Relaxed structures from a DFT study of cleavage through a sheet of interstitial H in the (10-10) plane of AlN (P63mc); wurtzite structure, 12.95 H per nm² or 2 per primitive cell of the plane, neutral cell, cut between atomic planes 1.79 Å apart, with Al and N outermost on both sides

They can include metastable forms, forms that only their symmetry keeps from distorting, and reference structures, such as a clean host or a free molecule. Many lattices were held, and may come from another functional. Learned potentials proposed many of the starting structures, and made any amorphous part.

A slab (8 Al, 2 H and 8 N atoms), relaxed in r2SCAN with the first 4 atoms held:
18
Lattice="3.1049 0 0 0 4.9754 0 0 0 21.5" pbc="T T F"
N 3.104 0.6 9.835
Al 3.104 2.499 9.835
Al 3.104 0.011 11.628
N 3.104 3.088 11.628
N 3.104 2.593 6.312
Al 3.104 0.864 6.562
Al 1.552 3.183 7.026
N 1.552 0.101 7.104
N 1.552 3.075 8.984
Al 1.552 4.944 9.015
N 1.552 0.603 12.524
Al 1.552 2.506 12.526
N 1.552 3.089 14.314
Al 1.552 4.962 14.301
N 3.104 0.623 15.154
Al 3.104 2.532 15.254
H 3.104 0.27 16.116
H 3.104 3.005 16.775

A periodic cell of the crystal with a sheet of the guest (8 Al, 2 H and 8 N atoms), relaxed in r2SCAN with its height free:
18
Lattice="3.1049 0 0 0 4.9754 0 0 0 11.3222" pbc="T T T"
N 0.115 2.561 1.206
Al 0.105 4.403 1.496
Al 1.665 2.045 2.109
N 1.657 0.168 2.193
N 1.663 2.826 3.928
Al 1.661 4.727 4.012
N 0.109 0.429 4.819
Al 0.111 2.328 4.875
Al 0.112 0.014 6.629
N 0.11 3.098 6.662
N 1.665 0.698 7.428
Al 1.662 2.604 7.618
Al 1.67 0.274 9.217
N 1.66 3.406 9.433
N 0.12 1.091 9.868
Al 0.108 2.875 10.418
H 0.118 0.702 10.809
H 0.043 4.463 11.251

A periodic cell of the crystal with a sheet of the guest (8 Al, 2 H and 8 N atoms), relaxed in r2SCAN with its height free:
18
Lattice="3.1049 0 0 0 4.9754 0 0 0 10.9209" pbc="T T T"
H 1.616 2.08 0.088
N 0.072 3.043 0.993
Al 0.071 4.899 0.984
N 1.624 0.523 1.91
Al 1.624 2.441 1.923
N 1.623 3.008 3.712
Al 1.623 4.906 3.701
N 0.07 0.516 4.602
Al 0.07 2.414 4.605
N 0.069 2.998 6.394
Al 0.07 4.896 6.396
N 1.622 0.51 7.297
Al 1.621 2.407 7.29
N 1.619 2.999 9.068
Al 1.62 4.868 9.082
N 0.067 0.459 10.024
Al 0.066 2.421 10.019
H 1.638 1.359 10.856
